Relaxed structures: P4/mmm TaRu(101) on Fm-3m Pd(110)

3 cells of TaRu(101) on 4 of Pd(110), with [1-1-1] along [1-10]; the film is strained by +4.6% and −1.0% in the plane and −2.3% along its normal. The learned potential PET-MAD placed the film on the substrate, for up to three pairs of terminations. DFT then relaxed up to 6 Å on each side of the interface, with the rest of the substrate held and the rest of the film rigid, and the same atoms of each slab alone.

The strained slab of P4/mmm TaRu(101) alone (18 Ru and 18 Ta atoms), relaxed in r2SCAN+rVV10:
36
Lattice="5.5115 0 0 0 7.7944 0 0 0 25.6" pbc="T T F"
Ta 4.593 0.639 7.239
Ta 0.92 3.238 7.238
Ta 2.755 5.834 7.238
Ru 1.844 0.656 7.453
Ru 3.679 3.255 7.453
Ru 0.009 5.851 7.453
Ta 2.762 1.95 9.428
Ta 4.6 4.548 9.427
Ta 0.926 7.146 9.427
Ru 0.001 1.948 9.52
Ru 1.839 4.547 9.519
Ru 3.675 7.145 9.52
Ru 1.849 0.647 11.696
Ta 4.606 0.645 11.713
Ta 0.931 3.243 11.715
Ru 3.685 3.245 11.695
Ru 0.01 5.844 11.695
Ta 2.768 5.841 11.715
Ru 0.032 1.931 13.894
Ta 2.788 1.931 13.894
Ru 1.869 4.529 13.894
Ta 4.625 4.529 13.894
Ta 0.95 7.128 13.894
Ru 3.706 7.128 13.894
Ru 1.906 0.606 16.1
Ta 4.656 0.614 16.142
Ta 0.982 3.212 16.142
Ru 3.743 3.204 16.1
Ru 0.069 5.803 16.1
Ta 2.819 5.81 16.142
Ru 0.072 1.903 18.147
Ru 1.909 4.501 18.147
Ru 3.747 7.099 18.147
Ta 2.825 1.922 18.336
Ta 4.662 4.52 18.336
Ta 0.988 7.118 18.336
